Relaxed structures from a DFT study of Ag substituting for Al at the (101)[010] symmetric tilt grain boundary in θ-CuAl2

They can include metastable forms and reference structures, such as a clean host or a free molecule. Learned potentials proposed many of the starting structures, and made any amorphous part.

A bicrystal and its third vector (1 Ag, 111 Al and 56 Cu atoms), relaxed in r2SCAN:
168
Lattice="9.0021 -3.8423 0.0001 6.0014 7.6847 0.0002 0.0004 0.0005 26.5074" pbc="T T T"
Cu 6.035 -1.51 0.002
Al 4.073 0.08 0.003
Al 10.074 0.079 0.003
Al 0.994 0.957 0.002
Al 6.997 0.954 0.002
Cu 3.035 2.335 0.002
Cu 9.036 2.334 0.002
Al 7.073 3.922 0.003
Al 13.075 3.922 0.003
Al 3.994 4.801 0.002
Al 9.995 4.797 0.002
Cu 6.037 6.177 0.002
Al 8.06 -1.412 1.563
Al 5.058 2.43 1.563
Al 11.059 2.432 1.564
Al 8.061 6.277 1.564
Cu 8.965 -3.806 1.955
Cu 5.965 0.035 1.954
Cu 11.965 0.037 1.954
Cu 8.963 3.878 1.954
Al 2.091 1.573 2.363
Al 8.092 1.571 2.365
Al 5.093 5.414 2.365
Al 11.094 5.413 2.364
Al 3.964 0.069 3.493
Al 9.966 0.07 3.494
Al 6.965 3.911 3.494
Al 12.967 3.912 3.496
Cu 8.998 -2.264 3.804
Cu 5.996 1.576 3.805
Cu 11.998 1.578 3.804
Cu 8.997 5.42 3.803
Al 6.958 -0.771 4.169
Al 3.958 3.073 4.166
Al 9.959 3.073 4.169
Al 6.959 6.914 4.169
Al 2.038 1.582 5.357
Al 8.037 1.581 5.356
Al 5.038 5.423 5.356
Al 11.038 5.422 5.357
Cu 3.001 -0.763 5.687
Cu 9.004 -0.763 5.687
Cu 6 3.08 5.688
Cu 12.002 3.079 5.689
Al 8.042 -3.101 6.03
Al 5.043 0.74 6.033
Al 11.045 0.74 6.03
Al 8.044 4.583 6.028
Al 6.97 -0.75 7.218
Al 3.967 3.091 7.221
Al 9.968 3.092 7.223
Al 6.967 6.934 7.216
Cu 3.006 0.753 7.563
Cu 9.011 0.753 7.56
Cu 6.011 4.594 7.562
Cu 12.01 4.594 7.564
Al 3.973 -1.591 7.893
Al 9.973 -1.591 7.894
Al 12.975 2.247 7.89
Al 6.978 2.251 7.889
Al 8.055 -3.09 9.081
Al 5.051 0.764 9.074
Al 11.05 0.754 9.092
Al 8.061 4.597 9.083
Cu 6.019 -1.591 9.446
Cu 9.016 2.249 9.449
Cu 3.013 2.253 9.449
Cu 6.02 6.089 9.441
Al 2.058 -0.091 9.756
Al 8.044 -0.084 9.752
Al 5.044 3.763 9.758
Al 11.053 3.761 9.76
Al 3.935 -1.588 10.908
Al 9.924 -1.595 10.894
Al 6.919 2.261 10.894
Al 12.928 2.266 10.898
Cu 6.017 -0.034 11.272
Cu 3.054 3.795 11.303
Cu 9.056 3.794 11.295
Cu 6.06 7.618 11.286
Al 6.997 -2.419 11.695
Al 3.94 1.4 11.701
Al 9.972 1.416 11.688
Al 6.976 5.228 11.684
Cu 9.035 -2.438 13.256
Al 5.094 -0.993 13.256
Al 10.956 -0.897 13.256
Al 1.986 -0.117 13.256
Ag 8.107 0.003 13.257
Cu 5.943 1.511 13.256
Cu 12.005 1.511 13.256
Al 8.042 2.844 13.256
Al 14.079 2.832 13.256
Al 4.942 3.753 13.256
Al 10.964 3.753 13.255
Cu 9.009 5.32 13.256
Al 6.998 -2.419 14.817
Al 3.94 1.4 14.81
Al 9.973 1.417 14.824
Al 6.976 5.228 14.827
Cu 6.017 -0.034 15.24
Cu 3.054 3.795 15.208
Cu 9.057 3.794 15.217
Cu 6.06 7.618 15.226
Al 3.935 -1.588 15.604
Al 9.925 -1.595 15.618
Al 6.919 2.261 15.618
Al 12.929 2.266 15.614
Al 2.059 -0.091 16.755
Al 8.044 -0.084 16.76
Al 5.044 3.763 16.753
Al 11.054 3.761 16.752
Cu 6.019 -1.591 17.065
Cu 9.016 2.249 17.063
Cu 3.014 2.254 17.062
Cu 6.021 6.089 17.07
Al 8.056 -3.09 17.43
Al 5.052 0.764 17.437
Al 11.051 0.755 17.42
Al 8.062 4.597 17.429
Al 3.974 -1.591 18.619
Al 9.973 -1.591 18.618
Al 12.976 2.247 18.622
Al 6.979 2.252 18.623
Cu 3.006 0.753 18.949
Cu 6.012 4.595 18.95
Cu 12.011 4.595 18.948
Cu 9.012 0.753 18.952
Al 6.97 -0.75 19.294
Al 3.968 3.092 19.291
Al 9.969 3.092 19.289
Al 6.968 6.934 19.296
Al 8.042 -3.101 20.482
Al 5.044 0.74 20.479
Al 11.046 0.741 20.482
Al 8.045 4.584 20.484
Cu 3.001 -0.762 20.824
Cu 9.004 -0.762 20.825
Cu 6.001 3.08 20.824
Cu 12.002 3.08 20.823
Al 2.038 1.583 21.155
Al 8.038 1.581 21.156
Al 5.038 5.424 21.156
Al 11.038 5.423 21.155
Al 6.959 -0.77 22.343
Al 3.959 3.074 22.346
Al 9.959 3.073 22.344
Al 6.959 6.915 22.343
Cu 8.998 -2.263 22.708
Cu 5.996 1.577 22.707
Cu 11.998 1.579 22.708
Cu 8.998 5.421 22.709
Al 3.964 0.07 23.018
Al 9.967 0.07 23.018
Al 6.965 3.911 23.018
Al 12.968 3.913 23.016
Al 2.092 1.574 24.148
Al 8.092 1.572 24.147
Al 5.093 5.415 24.147
Al 11.094 5.414 24.148
Cu 8.965 -3.805 24.557
Cu 5.965 0.036 24.558
Cu 11.966 0.038 24.558
Cu 8.963 3.879 24.558
Al 8.06 -1.411 24.949
Al 5.059 2.431 24.949
Al 11.059 2.433 24.948
Al 8.062 6.278 24.948

A bicrystal and its third vector (112 Al and 56 Cu atoms), relaxed in r2SCAN:
168
Lattice="9.0021 -3.8423 0 6.0014 7.6847 0 0 0 26.4885" pbc="T T T"
Cu 6.037 -1.5 0
Al 4.072 0.087 0
Al 10.073 0.087 0
Al 0.997 0.963 0
Al 6.999 0.963 0
Cu 3.036 2.343 0
Cu 9.038 2.343 0
Al 7.072 3.93 0
Al 13.074 3.93 0
Al 3.998 4.805 0
Al 9.999 4.805 0
Cu 6.037 6.185 0
Al 8.062 -1.401 1.56
Al 5.061 2.441 1.56
Al 11.062 2.441 1.56
Al 8.062 6.283 1.56
Cu 8.963 -3.797 1.951
Cu 5.962 0.045 1.951
Cu 11.963 0.045 1.951
Cu 8.963 3.888 1.951
Al 2.089 1.581 2.362
Al 8.091 1.581 2.362
Al 5.09 5.423 2.362
Al 11.092 5.423 2.362
Al 3.962 0.076 3.492
Al 9.964 0.076 3.492
Al 6.963 3.918 3.492
Al 12.965 3.918 3.492
Cu 8.996 -2.258 3.802
Cu 5.995 1.584 3.802
Cu 11.996 1.584 3.802
Cu 8.996 5.426 3.802
Al 6.956 -0.764 4.164
Al 3.955 3.078 4.164
Al 9.957 3.078 4.164
Al 6.956 6.92 4.164
Al 2.034 1.588 5.355
Al 8.036 1.588 5.355
Al 5.035 5.431 5.355
Al 11.036 5.431 5.355
Cu 2.997 -0.757 5.685
Cu 8.998 -0.757 5.685
Cu 5.998 3.086 5.685
Cu 11.999 3.086 5.685
Al 8.04 -3.096 6.028
Al 5.04 0.747 6.028
Al 11.041 0.747 6.028
Al 8.04 4.589 6.028
Al 6.963 -0.747 7.216
Al 3.962 3.096 7.216
Al 9.964 3.096 7.216
Al 6.963 6.938 7.216
Cu 3.005 0.757 7.559
Cu 9.006 0.757 7.559
Cu 6.005 4.599 7.559
Cu 12.007 4.599 7.559
Al 3.967 -1.588 7.889
Al 9.969 -1.588 7.889
Al 6.968 2.254 7.889
Al 12.969 2.254 7.889
Al 8.048 -3.078 9.08
Al 5.047 0.764 9.08
Al 11.048 0.764 9.08
Al 8.048 4.607 9.08
Cu 6.008 -1.584 9.442
Cu 3.007 2.258 9.442
Cu 9.008 2.258 9.442
Cu 6.008 6.101 9.442
Al 2.039 -0.076 9.752
Al 8.04 -0.076 9.752
Al 5.04 3.766 9.752
Al 11.041 3.766 9.752
Al 3.912 -1.581 10.882
Al 9.913 -1.581 10.882
Al 6.913 2.261 10.882
Al 12.914 2.261 10.882
Cu 6.041 -0.045 11.294
Cu 3.04 3.797 11.294
Cu 9.041 3.797 11.294
Cu 6.041 7.639 11.294
Al 6.942 -2.441 11.684
Al 3.941 1.401 11.684
Al 9.943 1.401 11.684
Al 6.942 5.244 11.684
Cu 8.967 -2.343 13.244
Al 5.004 -0.963 13.244
Al 11.006 -0.963 13.244
Al 1.93 -0.087 13.244
Al 7.931 -0.087 13.244
Cu 5.966 1.5 13.244
Cu 11.967 1.5 13.244
Al 8.005 2.879 13.244
Al 14.006 2.879 13.244
Al 4.93 3.755 13.244
Al 10.932 3.755 13.244
Cu 8.967 5.342 13.244
Al 6.942 -2.441 14.804
Al 3.941 1.401 14.804
Al 9.943 1.401 14.804
Al 6.942 5.244 14.804
Cu 6.041 -0.045 15.195
Cu 3.04 3.797 15.195
Cu 9.041 3.797 15.195
Cu 6.041 7.639 15.195
Al 3.912 -1.581 15.606
Al 9.913 -1.581 15.606
Al 6.913 2.261 15.606
Al 12.914 2.261 15.606
Al 2.039 -0.076 16.736
Al 8.04 -0.076 16.736
Al 5.04 3.766 16.736
Al 11.041 3.766 16.736
Cu 6.008 -1.584 17.046
Cu 3.007 2.258 17.046
Cu 9.008 2.258 17.046
Cu 6.008 6.101 17.046
Al 8.048 -3.078 17.408
Al 5.047 0.764 17.408
Al 11.048 0.764 17.408
Al 8.048 4.607 17.408
Al 3.967 -1.588 18.6
Al 9.969 -1.588 18.6
Al 6.968 2.254 18.6
Al 12.969 2.254 18.6
Cu 3.005 0.757 18.929
Cu 9.006 0.757 18.929
Cu 6.005 4.599 18.929
Cu 12.007 4.599 18.929
Al 6.963 -0.747 19.272
Al 3.962 3.096 19.272
Al 9.964 3.096 19.272
Al 6.963 6.938 19.272
Al 8.04 -3.096 20.461
Al 5.04 0.747 20.461
Al 11.041 0.747 20.461
Al 8.04 4.589 20.461
Cu 2.997 -0.757 20.803
Cu 8.998 -0.757 20.803
Cu 5.998 3.086 20.803
Cu 11.999 3.086 20.803
Al 2.034 1.588 21.133
Al 8.036 1.588 21.133
Al 5.035 5.431 21.133
Al 11.036 5.431 21.133
Al 6.956 -0.764 22.325
Al 3.955 3.078 22.325
Al 9.957 3.078 22.325
Al 6.956 6.92 22.325
Cu 8.996 -2.258 22.686
Cu 5.995 1.584 22.686
Cu 11.996 1.584 22.686
Cu 8.996 5.426 22.686
Al 3.962 0.076 22.997
Al 9.964 0.076 22.997
Al 6.963 3.918 22.997
Al 12.965 3.918 22.997
Al 2.089 1.581 24.126
Al 8.091 1.581 24.126
Al 5.09 5.423 24.126
Al 11.092 5.423 24.126
Cu 8.963 -3.797 24.538
Cu 5.962 0.045 24.538
Cu 11.963 0.045 24.538
Cu 8.963 3.888 24.538
Al 8.062 -1.401 24.928
Al 5.061 2.441 24.928
Al 11.062 2.441 24.928
Al 8.062 6.283 24.928

A bicrystal and its third vector (1 Ag, 27 Al and 14 Cu atoms), relaxed in r2SCAN:
42
Lattice="3.0007 3.8423 -0.0001 -3.0007 3.8423 -0.0003 0.0011 -0.0013 26.6363" pbc="T T T"
Al 1.089 3.921 0.004
Al -1.985 4.789 0.002
Cu 0.053 6.175 0.003
Al -0.926 2.436 1.572
Cu -0.026 0.039 1.96
Al -0.901 5.418 2.374
Al 0.966 3.915 3.507
Cu -0.002 1.582 3.82
Al -2.048 3.071 4.181
Al -0.965 5.437 5.377
Cu -0.011 3.09 5.709
Al 2.03 4.596 6.051
Al -2.054 3.101 7.244
Cu -0.01 4.604 7.591
Al 0.949 2.254 7.918
Al 2.025 4.604 9.126
Cu -0.005 6.098 9.482
Al -0.967 3.768 9.797
Al 0.91 2.269 10.97
Cu 0.013 7.647 11.31
Al 1 5.301 11.752
Cu 0.021 1.42 13.323
Al 2.067 2.873 13.32
Ag -0.831 3.845 13.308
Al 0.995 5.291 14.886
Cu 0.017 7.643 15.33
Al 0.913 2.265 15.67
Al -0.964 3.763 16.843
Cu -0.002 6.094 17.158
Al 2.029 4.599 17.513
Al 0.953 2.251 18.723
Cu -0.007 4.6 19.049
Al -2.051 3.098 19.396
Al 2.032 4.593 20.589
Cu -0.009 3.086 20.931
Al -0.962 5.433 21.263
Al -2.046 3.067 22.459
Cu 0 1.578 22.821
Al 0.969 3.911 23.133
Al -0.898 5.414 24.266
Cu -0.024 0.035 24.68
Al -0.924 2.431 25.068

A bicrystal and its third vector (CuAl2), relaxed in r2SCAN:
{"group": "P2_1/m", "cell": {"a": 4.875, "b": 26.541, "c": 4.875, "beta": 104.02}, "sites": [["Al", "2e", 0.2917, 0.25, 0.0446], ["Al", "2e", 0.3099, 0.75, 0.3302], ["Al", "4f", 0.059, 0.0927, 0.2602], ["Al", "4f", 0.0628, 0.5223, 0.2569], ["Al", "4f", 0.1619, 0.191, 0.5284], ["Al", "4f", 0.33, 0.6182, 0.3476], ["Al", "4f", 0.4457, 0.6609, 0.8542], ["Al", "4f", 0.453, 0.5478, 0.8666], ["Cu", "2e", 0.1886, 0.75, 0.7962], ["Cu", "4f", 0.0001, 0.6763, 0.0097], ["Cu", "4f", 0.2052, 0.1064, 0.7948], ["Cu", "4f", 0.4012, 0.0354, 0.5984]]}
